Relaxed structures from a DFT study of C on N's site next to interstitial H in Si3N4 (P63/m)

They can include metastable forms and reference structures, such as a clean host or a free molecule. Learned potentials proposed many of the starting structures, and made any amorphous part.

A periodic cell (CHN95Si72, charge -2), relaxed in DD-r2SCAN (24.8% exact exchange):
169
Lattice="0 -13.1054 0 11.3496 -6.5527 0 -3.7832 6.5527 11.5686" pbc="T T T"
Si 5.365 -14.611 0.724
Si 9.972 -14.264 0.747
N 5.178 -12.893 0.718
N 8.934 -11.161 0.741
N 1.367 -11.149 0.715
Si -0.209 -10.447 0.729
Si 7.364 -10.448 0.723
N 0.002 -8.742 0.738
N 4.798 -8.714 0.721
N 7.571 -8.74 0.719
Si 1.583 -8.065 0.729
Si 9.156 -8.065 0.719
Si 6.2 -7.703 0.717
N 1.411 -6.35 0.727
N 8.967 -6.348 0.728
N 5.146 -4.597 0.717
Si 3.573 -3.889 0.721
N 1.01 -2.173 0.7
N 3.783 -2.181 0.715
Si 2.4 -1.155 0.71
N 8.575 -15.273 0.752
N 3.775 -10.908 2.149
Si 0.213 -2.669 2.15
N 10.339 -17.496 2.173
Si 7.773 -15.763 2.226
N 6.195 -15.051 2.165
N 2.373 -13.308 2.156
N 9.945 -13.325 2.191
Si 5.147 -11.94 2.158
Si 2.198 -11.592 2.161
Si 9.77 -11.611 2.182
N 6.552 -10.941 2.167
Si 3.991 -9.205 2.168
N 2.415 -8.505 2.176
N 9.984 -8.531 2.158
N 6.181 -6.767 2.16
Si 1.383 -5.401 2.171
Si 8.937 -5.404 2.177
Si 5.983 -5.046 2.165
N 0.001 -4.377 2.178
N 2.766 -4.374 2.163
N 7.565 -4.371 2.15
Si 5.36 -14.581 3.603
Si 9.936 -14.279 3.646
N 5.146 -12.868 3.596
N 8.932 -11.162 3.622
N 1.377 -11.128 3.604
Si 7.36 -10.458 3.615
Si -0.21 -10.44 3.62
N 7.582 -8.759 3.595
N -0.003 -8.735 3.625
N 4.81 -8.725 3.606
Si 1.578 -8.055 3.623
Si 9.161 -8.079 3.607
Si 6.215 -7.716 3.607
N 9.009 -6.37 3.604
N 1.412 -6.341 3.617
N 5.141 -4.619 3.586
Si 3.583 -3.886 3.62
N 1.002 -2.152 3.601
N 3.782 -2.172 3.596
Si 2.406 -1.147 3.607
N 8.549 -15.28 3.676
N 6.214 -6.799 5.039
N 7.6 -4.424 4.951
N 2.716 -4.321 5.039
N 6.184 -1.846 5.028
N 2.36 -0.188 5.047
Si 5.147 -11.954 5.062
Si 2.202 -11.579 5.054
N 3.783 -10.905 5.053
N 6.552 -10.946 5.061
Si 4.009 -9.203 5.061
N 2.441 -8.489 5.056
N -1.346 -6.742 5.062
Si 1.378 -5.381 5.057
Si 8.956 -5.414 5.051
Si 5.988 -5.065 5.059
Si -1.577 -5.043 5.066
N -0.006 -4.358 5.065
Si 0.211 -2.656 5.055
N -1.374 -1.976 5.058
N -0.982 2.146 5.066
Si 7.697 -2.701 5.233
N 8.733 -15.244 6.509
N 5.146 -12.885 6.508
N 8.931 -11.157 6.51
N 1.386 -11.131 6.505
Si 7.358 -10.451 6.51
Si -0.196 -10.432 6.508
N 0.071 -8.729 6.511
N 4.807 -8.718 6.514
N 7.573 -8.75 6.51
Si 9.151 -8.069 6.508
Si 1.631 -8.039 6.511
Si -1.286 -7.678 6.511
Si 6.204 -7.692 6.513
N 8.997 -6.357 6.509
N 1.421 -6.326 6.508
C 5.134 -4.623 6.512
Si 3.575 -3.882 6.508
H 6.898 -3.166 6.509
N 0.988 -2.133 6.503
N 3.74 -2.149 6.505
Si 5.342 -1.521 6.507
Si 2.391 -1.126 6.502
Si 7.697 -2.702 7.785
N -0.982 2.147 7.95
Si 5.147 -11.955 7.955
N 3.783 -10.905 7.962
N 6.552 -10.947 7.958
Si 4.009 -9.203 7.968
N 2.441 -8.488 7.966
N 6.214 -6.8 7.987
N -1.348 -6.741 7.96
Si 1.378 -5.38 7.958
Si 5.988 -5.067 7.964
Si -1.578 -5.043 7.954
N -0.006 -4.357 7.951
N 2.716 -4.321 7.977
Si 0.21 -2.655 7.95
N -1.375 -1.976 7.958
N 6.185 -1.846 7.986
N 2.361 -0.188 7.958
Si -2.393 1.14 7.968
Si 2.202 1.527 7.955
N 7.6 -4.424 8.069
N -2.799 4.376 9.343
Si 7.358 -10.458 9.405
N 7.581 -8.759 9.426
N -0.004 -8.732 9.396
N 4.808 -8.726 9.425
Si 1.578 -8.055 9.4
Si -1.414 -7.726 9.377
Si 6.212 -7.718 9.42
N 1.409 -6.339 9.399
N -2.418 -4.607 9.399
N 5.143 -4.622 9.438
Si 3.585 -3.888 9.395
N 3.784 -2.173 9.413
N 1.002 -2.149 9.402
Si -2.191 -1.526 9.409
Si 5.363 -1.477 9.411
Si 2.41 -1.146 9.395
N -2.339 0.183 9.416
N 5.147 0.236 9.42
N 1.375 1.978 9.403
Si -0.21 2.667 9.395
N 2.415 -8.5 10.847
N -1.412 -6.768 10.833
Si 1.381 -5.398 10.84
Si -1.582 -5.055 10.839
N -0.001 -4.372 10.839
Si 0.211 -2.664 10.845
Si 7.776 -2.662 10.793
N 6.198 -1.951 10.846
N 2.379 -0.2 10.843
Si -2.409 1.148 10.845
Si 2.197 1.517 10.846
N -1.012 2.167 10.843
Si 5.144 -11.943 10.86
N 3.775 -10.909 10.86
N 6.552 -10.943 10.854
Si 3.991 -9.205 10.87
N 6.182 -6.773 10.869
Si 5.985 -5.053 10.86
N 2.768 -4.376 10.852
N 7.566 -4.375 10.875
N -1.369 -1.978 10.859

A periodic cell (CHN95Si72, charge +2), relaxed in r2SCAN:
169
Lattice="0 -13.173 0 11.4081 -6.5865 0 -3.8027 6.5865 11.6245" pbc="T T T"
N 8.624 -15.349 0.724
Si 5.398 -14.691 0.721
Si 10.025 -14.339 0.724
N 5.204 -12.966 0.71
N 1.379 -11.197 0.71
Si -0.211 -10.502 0.721
Si 7.393 -10.489 0.737
N -0.002 -8.783 0.726
N 4.824 -8.768 0.71
N 7.605 -8.78 0.726
Si 1.584 -8.113 0.737
Si 9.189 -8.099 0.724
Si 6.221 -7.739 0.721
N 9.014 -6.38 0.724
N 5.178 -4.616 0.724
Si 3.602 -3.908 0.724
N 3.805 -2.196 0.726
Si 2.431 -1.158 0.737
N 9.007 -11.193 0.768
N 1.386 -6.362 0.767
N 1.014 -2.204 0.768
N 10.394 -17.595 2.172
Si 7.814 -15.852 2.174
N 6.238 -15.134 2.172
N 2.435 -13.353 2.16
N 10.021 -13.391 2.19
Si 5.169 -12.024 2.166
Si 9.734 -11.702 2.24
Si 2.213 -11.637 2.166
N 3.803 -10.977 2.153
N 6.543 -10.974 2.16
Si 4.025 -9.271 2.166
N 2.429 -8.606 2.16
N 10.011 -8.569 2.19
N 6.184 -6.79 2.172
Si 1.464 -5.479 2.24
Si 8.983 -5.428 2.174
Si 6.019 -5.065 2.174
N 2.783 -4.385 2.19
N 7.605 -4.391 2.171
Si 0.21 -2.579 2.24
N 0 -4.391 2.763
N 8.624 -15.367 3.629
Si 5.417 -14.68 3.629
Si 10.032 -14.373 3.634
N 5.215 -12.96 3.626
N 8.832 -11.275 3.618
N 1.379 -11.209 3.626
Si -0.212 -10.525 3.629
Si 7.31 -10.477 3.625
N 0.007 -8.807 3.631
N 4.813 -8.762 3.626
N 7.579 -8.776 3.631
Si 1.616 -8.19 3.625
Si 9.155 -8.088 3.634
Si 6.202 -7.727 3.629
N 1.545 -6.472 3.618
N 8.998 -6.372 3.629
N 5.193 -4.606 3.629
Si 3.628 -3.885 3.634
N 3.821 -2.176 3.631
N 1.03 -2.011 3.618
Si 2.482 -1.092 3.625
C 0 -4.391 4.493
Si 9.721 -11.725 5.004
Si 1.491 -5.477 5.004
Si 0.195 -2.556 5.004
Si 5.17 -12.023 5.087
Si 2.213 -11.639 5.087
N 3.803 -10.977 5.077
N 6.551 -10.976 5.095
Si 4.024 -9.27 5.087
N 2.427 -8.598 5.095
N -1.44 -6.837 5.087
N 6.184 -6.788 5.086
Si 8.982 -5.427 5.089
Si 6.02 -5.065 5.089
N 2.838 -4.414 5.087
N 7.605 -4.391 5.094
Si 7.814 -2.68 5.089
N 6.239 -1.962 5.086
N -1.399 -1.921 5.087
N 2.43 -0.185 5.095
N -1.016 2.164 5.086
N 5.212 -12.968 6.539
N 1.374 -11.203 6.539
N 8.998 -11.203 6.5
Si -0.212 -10.511 6.54
Si 7.381 -10.481 6.525
N -0.006 -8.788 6.539
N 4.821 -8.761 6.539
N 7.602 -8.774 6.539
Si 1.583 -8.126 6.525
Si 9.174 -8.074 6.54
Si -1.398 -7.777 6.54
Si 6.213 -7.734 6.54
N 1.401 -6.365 6.501
Si 3.631 -3.908 6.54
N 1.009 -2.191 6.501
N 3.811 -2.197 6.539
Si 5.406 -1.514 6.54
Si 2.443 -1.152 6.525
N 8.617 -15.372 6.553
N 8.998 -6.363 6.553
N 5.201 -4.611 6.553
H -0.001 -4.391 6.769
N 0 -4.391 7.793
Si 5.186 -12.016 7.988
N 3.803 -10.977 7.987
N 6.604 -11.006 7.983
Si 4.011 -9.259 7.988
N 2.426 -8.537 7.983
N -1.429 -6.816 7.995
N 6.191 -6.792 7.997
Si 1.489 -5.486 7.982
Si -1.693 -5.133 7.982
Si 6.023 -5.07 8.009
N 2.814 -4.415 7.995
N 7.605 -4.391 8.037
Si 7.808 -2.68 8.009
Si 0.204 -2.553 7.982
N 6.233 -1.966 7.997
N -1.386 -1.941 7.995
N 2.377 -0.217 7.983
Si -2.423 1.165 8.009
Si 2.211 1.517 7.988
N -1.017 2.171 7.997
Si 7.385 -10.488 9.441
N -0.004 -8.787 9.445
N 4.819 -8.765 9.442
N 7.602 -8.776 9.445
Si 1.587 -8.12 9.442
Si 6.214 -7.74 9.446
N 1.398 -6.378 9.431
N -2.42 -4.608 9.431
N 1.022 -2.186 9.432
N 3.809 -2.196 9.445
Si 5.4 -1.511 9.446
Si 2.435 -1.152 9.442
N 5.21 0.209 9.442
N 1.378 1.97 9.442
Si -0.207 2.666 9.446
Si -1.391 -7.766 9.461
N 5.197 -4.613 9.47
Si 3.618 -3.908 9.46
Si -2.228 -1.499 9.46
N -2.407 0.221 9.47
N -2.791 4.392 9.47
N 0 -4.391 10.809
Si 5.183 -12.016 10.895
N 3.802 -10.977 10.897
N 6.591 -11 10.89
Si 4.012 -9.262 10.895
N 2.428 -8.552 10.89
N -1.427 -6.804 10.901
N 6.194 -6.794 10.905
Si 1.392 -5.427 10.892
Si -1.593 -5.078 10.892
Si 6.017 -5.078 10.925
N 2.803 -4.42 10.901
Si 0.201 -2.667 10.892
Si 7.804 -2.672 10.925
N 6.229 -1.967 10.905
N -1.376 -1.948 10.901
N 2.389 -0.208 10.89
Si -2.414 1.164 10.925
Si 2.213 1.52 10.895
N -1.016 2.176 10.905
N 7.605 -4.391 11.025

A periodic cell (CHN95Si72), relaxed in r2SCAN:
169
Lattice="0 -13.173 0 11.4081 -6.5865 0 -3.8027 6.5865 11.6245" pbc="T T T"
N 8.62 -15.351 0.73
Si 5.392 -14.709 0.729
Si 10.021 -14.328 0.726
N 5.224 -12.984 0.725
N 1.387 -11.187 0.734
N 8.978 -11.207 0.726
Si -0.209 -10.5 0.726
Si 7.396 -10.498 0.726
N -0.008 -8.786 0.715
N 4.88 -8.817 0.71
N 7.623 -8.784 0.729
Si 1.572 -8.083 0.676
Si 9.207 -8.101 0.726
Si 6.241 -7.752 0.721
N 1.358 -6.357 0.704
N 9.013 -6.379 0.726
N 5.172 -4.626 0.727
Si 3.585 -3.924 0.726
N 1.019 -2.182 0.723
N 3.799 -2.206 0.73
Si 2.42 -1.164 0.725
N 10.392 -17.586 2.179
Si 7.812 -15.853 2.182
N 6.225 -15.156 2.184
N 2.384 -13.392 2.18
N 9.993 -13.381 2.181
Si 5.207 -12.053 2.183
Si 2.216 -11.672 2.181
Si 9.808 -11.656 2.181
N 3.819 -11.031 2.182
N 6.59 -11.004 2.181
Si 4.098 -9.342 2.181
N 10.043 -8.544 2.177
C 2.561 -8.372 2.18
H 3.137 -7.428 2.18
N 6.188 -6.804 2.18
Si 1.351 -5.431 2.18
Si 8.986 -5.43 2.178
Si 6.011 -5.076 2.18
N -0.015 -4.382 2.18
N 2.777 -4.434 2.18
N 7.602 -4.396 2.179
Si 0.21 -2.672 2.178
N 8.619 -15.351 3.634
Si 5.392 -14.709 3.639
Si 10.021 -14.328 3.636
N 5.224 -12.984 3.641
N 1.387 -11.187 3.627
N 8.978 -11.206 3.635
Si -0.209 -10.5 3.633
Si 7.396 -10.499 3.636
N -0.008 -8.786 3.644
N 7.623 -8.784 3.629
Si 9.206 -8.101 3.628
Si 6.241 -7.752 3.638
N 9.013 -6.378 3.629
N 5.172 -4.626 3.632
Si 3.585 -3.924 3.634
N 1.019 -2.182 3.633
N 3.799 -2.207 3.633
Si 2.42 -1.164 3.635
N 4.88 -8.817 3.651
Si 1.572 -8.083 3.684
N 1.358 -6.357 3.656
Si 5.188 -12.022 5.088
Si 2.215 -11.652 5.086
N 3.805 -10.98 5.087
N 6.592 -11.005 5.089
Si 4.018 -9.262 5.09
N 2.435 -8.542 5.12
N -1.415 -6.792 5.089
N 6.196 -6.795 5.086
Si 1.365 -5.418 5.102
Si 8.986 -5.43 5.082
Si -1.597 -5.066 5.09
Si 6.012 -5.071 5.086
N -0.013 -4.379 5.102
N 2.778 -4.413 5.091
N 7.604 -4.393 5.083
Si 0.207 -2.669 5.088
Si 7.814 -2.677 5.088
N -1.371 -1.959 5.081
N 6.227 -1.981 5.092
N 2.392 -0.206 5.082
N -1.015 2.171 5.085
N 8.624 -15.349 6.539
N 5.211 -12.969 6.541
N 1.376 -11.202 6.537
N 8.978 -11.202 6.544
Si -0.209 -10.496 6.538
Si 7.394 -10.499 6.541
N 0.002 -8.779 6.545
N 4.823 -8.766 6.547
N 7.605 -8.782 6.535
Si 9.195 -8.102 6.529
Si -1.382 -7.74 6.542
Si 6.222 -7.743 6.541
N 9.01 -6.378 6.533
N 5.174 -4.619 6.537
Si 3.59 -3.913 6.541
N 1.02 -2.173 6.537
N 3.801 -2.196 6.54
Si 5.393 -1.521 6.542
Si 2.421 -1.154 6.538
Si 1.594 -8.098 6.562
N 1.399 -6.375 6.552
Si 5.183 -12.017 7.992
N 3.801 -10.977 7.993
N 6.586 -10.997 7.994
Si 4.013 -9.261 7.998
N 2.429 -8.554 8.008
N -1.41 -6.79 7.994
N 6.194 -6.792 7.992
Si 1.378 -5.427 8.002
Si -1.592 -5.065 7.995
Si 6.012 -5.067 7.991
N -0.002 -4.387 7.999
N 2.782 -4.41 7.995
N 7.602 -4.387 7.985
Si 0.21 -2.671 7.989
Si 7.814 -2.672 7.991
N -1.374 -1.965 7.976
N 6.229 -1.969 7.994
N 2.395 -0.205 7.991
Si -2.425 1.16 7.983
Si 2.21 1.519 7.992
N -1.019 2.178 7.989
Si 7.396 -10.497 9.446
N -0.002 -8.781 9.449
N 7.607 -8.78 9.439
Si -1.382 -7.739 9.446
Si 6.223 -7.741 9.445
N -2.427 -4.615 9.449
N 5.175 -4.616 9.442
Si 3.591 -3.913 9.446
N 1.021 -2.177 9.439
N 3.803 -2.196 9.447
Si -2.21 -1.511 9.422
Si 5.393 -1.517 9.445
Si 2.421 -1.157 9.443
N -2.404 0.213 9.433
N 5.209 0.207 9.444
N 1.372 1.967 9.445
Si -0.212 2.674 9.443
N -2.784 4.414 9.443
N 4.823 -8.765 9.45
Si 1.59 -8.106 9.455
N 1.407 -6.381 9.452
Si 5.184 -12.018 10.897
N 3.801 -10.98 10.899
N 6.59 -11.002 10.899
Si 4.012 -9.265 10.9
N 2.425 -8.568 10.902
N -1.412 -6.792 10.903
N 6.19 -6.792 10.898
Si 1.384 -5.434 10.904
Si -1.588 -5.065 10.9
Si 6.008 -5.067 10.896
N 0.002 -4.393 10.902
N 2.789 -4.417 10.899
N 7.593 -4.379 10.883
Si 0.215 -2.675 10.895
Si 7.812 -2.669 10.893
N -1.368 -1.955 10.864
N 6.234 -1.959 10.896
N 2.394 -0.209 10.898
Si -2.438 1.169 10.883
Si 2.209 1.516 10.898
N -1.024 2.174 10.893

A periodic cell (CHN95Si72, charge -2), relaxed in r2SCAN:
169
Lattice="0 -13.173 0 11.4081 -6.5865 0 -3.8027 6.5865 11.6245" pbc="T T T"
Si 5.393 -14.686 0.728
Si 10.023 -14.337 0.75
N 5.205 -12.96 0.722
N 1.374 -11.207 0.718
N 8.979 -11.218 0.744
Si -0.21 -10.501 0.732
Si 7.402 -10.502 0.727
N 0.002 -8.787 0.742
N 4.823 -8.758 0.724
N 7.61 -8.785 0.723
Si 1.591 -8.107 0.733
Si 9.203 -8.107 0.723
Si 6.231 -7.743 0.72
N 1.419 -6.383 0.73
N 9.013 -6.381 0.731
N 5.172 -4.62 0.721
Si 3.591 -3.909 0.724
N 1.015 -2.183 0.704
N 3.802 -2.192 0.719
Si 2.412 -1.161 0.713
N 8.619 -15.35 0.755
N 10.392 -17.587 2.183
Si 7.814 -15.844 2.236
N 6.227 -15.129 2.176
N 2.385 -13.376 2.167
N 9.996 -13.393 2.201
Si 5.174 -12.002 2.168
Si 2.209 -11.652 2.172
Si 9.82 -11.671 2.192
N 3.794 -10.964 2.159
N 6.586 -10.998 2.177
Si 4.012 -9.252 2.178
N 10.036 -8.575 2.168
N 2.428 -8.549 2.187
N 6.212 -6.801 2.171
Si 1.39 -5.429 2.182
Si 8.983 -5.432 2.188
Si 6.013 -5.072 2.175
N 0.001 -4.4 2.189
N 2.78 -4.398 2.173
N 7.604 -4.393 2.161
Si 0.214 -2.683 2.161
Si 5.388 -14.656 3.62
N 5.172 -12.935 3.614
N 1.383 -11.186 3.622
N 8.978 -11.22 3.639
Si -0.211 -10.494 3.638
Si 7.398 -10.512 3.632
N -0.003 -8.779 3.643
N 4.835 -8.769 3.624
N 7.621 -8.804 3.613
Si 1.586 -8.097 3.64
Si 9.208 -8.121 3.624
Si 6.247 -7.756 3.624
N 1.42 -6.374 3.634
N 9.057 -6.404 3.621
N 5.167 -4.643 3.604
Si 3.601 -3.907 3.638
N 1.007 -2.162 3.619
N 3.801 -2.183 3.614
Si 2.418 -1.152 3.625
N 8.593 -15.358 3.694
Si 9.987 -14.353 3.663
N 7.639 -4.448 4.974
Si 5.174 -12.016 5.086
Si 2.213 -11.639 5.079
N 3.802 -10.961 5.078
N 6.586 -11.004 5.086
Si 4.029 -9.25 5.086
N 2.454 -8.532 5.081
N -1.353 -6.776 5.086
N 6.245 -6.834 5.064
Si 1.386 -5.409 5.081
Si 9.003 -5.442 5.076
Si -1.585 -5.07 5.09
Si 6.018 -5.091 5.085
N -0.006 -4.381 5.09
N 2.732 -4.345 5.064
Si 0.212 -2.669 5.079
N -1.381 -1.987 5.082
N 6.216 -1.855 5.052
N 2.371 -0.189 5.071
N -0.987 2.157 5.09
Si 7.736 -2.715 5.259
N 8.778 -15.321 6.541
N 5.173 -12.951 6.539
N 1.393 -11.188 6.536
N 8.977 -11.215 6.541
Si -0.197 -10.485 6.539
Si 7.396 -10.505 6.541
N 0.071 -8.774 6.542
N 4.832 -8.762 6.545
N 7.612 -8.795 6.541
Si 1.64 -8.081 6.542
Si 9.198 -8.111 6.539
Si -1.292 -7.718 6.542
Si 6.236 -7.732 6.544
N 1.429 -6.359 6.54
N 9.045 -6.391 6.541
C 5.161 -4.646 6.543
Si 3.596 -3.903 6.54
H 6.935 -3.183 6.54
N 3.759 -2.161 6.537
N 0.993 -2.143 6.535
Si 5.369 -1.528 6.539
Si 2.403 -1.132 6.534
Si 7.736 -2.716 7.822
Si 5.173 -12.016 7.993
N 3.803 -10.961 8
N 6.586 -11.004 7.996
Si 4.029 -9.25 8.006
N 2.454 -8.531 8.005
N -1.355 -6.776 7.998
N 6.245 -6.835 8.025
Si 1.386 -5.408 7.997
Si -1.586 -5.069 7.992
Si 6.018 -5.093 8.001
N -0.006 -4.38 7.989
N 2.732 -4.345 8.016
Si 0.211 -2.668 7.989
N -1.382 -1.987 7.996
N 6.217 -1.855 8.025
N 2.373 -0.188 7.996
Si -2.405 1.145 8.006
Si 2.213 1.535 7.993
N -0.988 2.158 7.988
N 7.638 -4.447 8.109
N -0.004 -8.777 9.441
Si 1.586 -8.096 9.445
Si -1.422 -7.765 9.423
N 1.417 -6.372 9.444
N -2.431 -4.632 9.444
Si 3.604 -3.908 9.441
N 1.007 -2.159 9.447
Si 2.422 -1.151 9.441
N 1.382 1.989 9.448
Si -0.212 2.681 9.441
N -2.814 4.399 9.388
Si 7.396 -10.512 9.451
N 4.833 -8.77 9.47
N 7.62 -8.805 9.471
Si 6.244 -7.758 9.465
N 5.169 -4.646 9.483
N 3.803 -2.184 9.458
Si -2.203 -1.534 9.454
Si 5.39 -1.484 9.457
N -2.35 0.183 9.461
N 5.174 0.237 9.465
Si 7.817 -2.675 10.846
Si 5.171 -12.005 10.912
N 3.794 -10.965 10.913
N 6.585 -11.001 10.906
Si 4.011 -9.252 10.922
N 2.428 -8.544 10.9
N -1.42 -6.803 10.886
N 6.214 -6.807 10.921
Si 1.389 -5.426 10.893
Si -1.591 -5.081 10.892
Si 6.016 -5.079 10.912
N -0.001 -4.394 10.891
N 2.782 -4.4 10.905
N 7.605 -4.397 10.927
Si 0.212 -2.678 10.898
N -1.375 -1.989 10.912
N 6.23 -1.961 10.899
N 2.391 -0.201 10.896
Si -2.421 1.154 10.897
Si 2.208 1.525 10.898
N -1.017 2.177 10.895
